Relaxed surfaces of SrSn2Sb2 (R-3m)

Miller indices refer to the conventional cell with roughly a = 4.5 Å, c = 27.3 Å. A slab's termination, or an adsorbate's site, needn't be the most stable one. Unless it was free, the lattice is the bulk crystal's, which may come from another functional.

A (0001) slab (4 Sb, 4 Sn and 2 Sr atoms), relaxed in r2SCAN+rVV10:
10
Lattice="4.4794 0 0 -2.2397 3.8793 0 0 0 31.7755" pbc="T T F"
Sn 0 0 7.678
Sb 2.24 1.293 9.158
Sr 0 2.586 11.27
Sb 0 0 13.389
Sn 2.24 1.293 14.837
Sn 0 2.586 16.938
Sb 0 0 18.387
Sr 2.24 1.293 20.505
Sb 0 2.586 22.618
Sn 0 0 24.098

A (0 1 -1 11) slab (12 Sb, 12 Sn and 6 Sr atoms), relaxed in r2SCAN+rVV10:
30
Lattice="4.4794 0 0 2.2397 16.9639 0 0 0 29.1307" pbc="T T F"
Sn 4.479 3.142 7.716
Sb 2.24 4.976 8.212
Sr 4.479 7.045 9.243
Sn 4.479 16.738 9.8
Sb 4.479 1.63 10.342
Sb 2.24 9.324 10.338
Sn 4.479 10.997 11.171
Sr 2.24 3.847 11.296
Sn 2.24 13.54 11.852
Sb 4.479 15.397 12.442
Sb 4.479 6.134 12.483
Sn 2.24 7.989 12.967
Sr 4.479 0.657 13.49
Sn 4.479 10.336 14.091
Sb 2.24 12.201 14.492
Sb 2.24 2.911 14.639
Sn 4.479 4.775 15.039
Sr 4.479 14.455 15.641
Sn 2.24 7.122 16.164
Sb 4.479 8.977 16.648
Sb 2.24 16.678 16.688
Sn 2.24 1.571 17.279
Sr 2.24 11.264 17.835
Sn 4.479 4.114 17.96
Sb 2.24 5.787 18.793
Sb 4.479 13.481 18.789
Sn 2.24 15.337 19.331
Sr 4.479 8.067 19.888
Sb 2.24 10.135 20.919
Sn 4.479 11.97 21.415
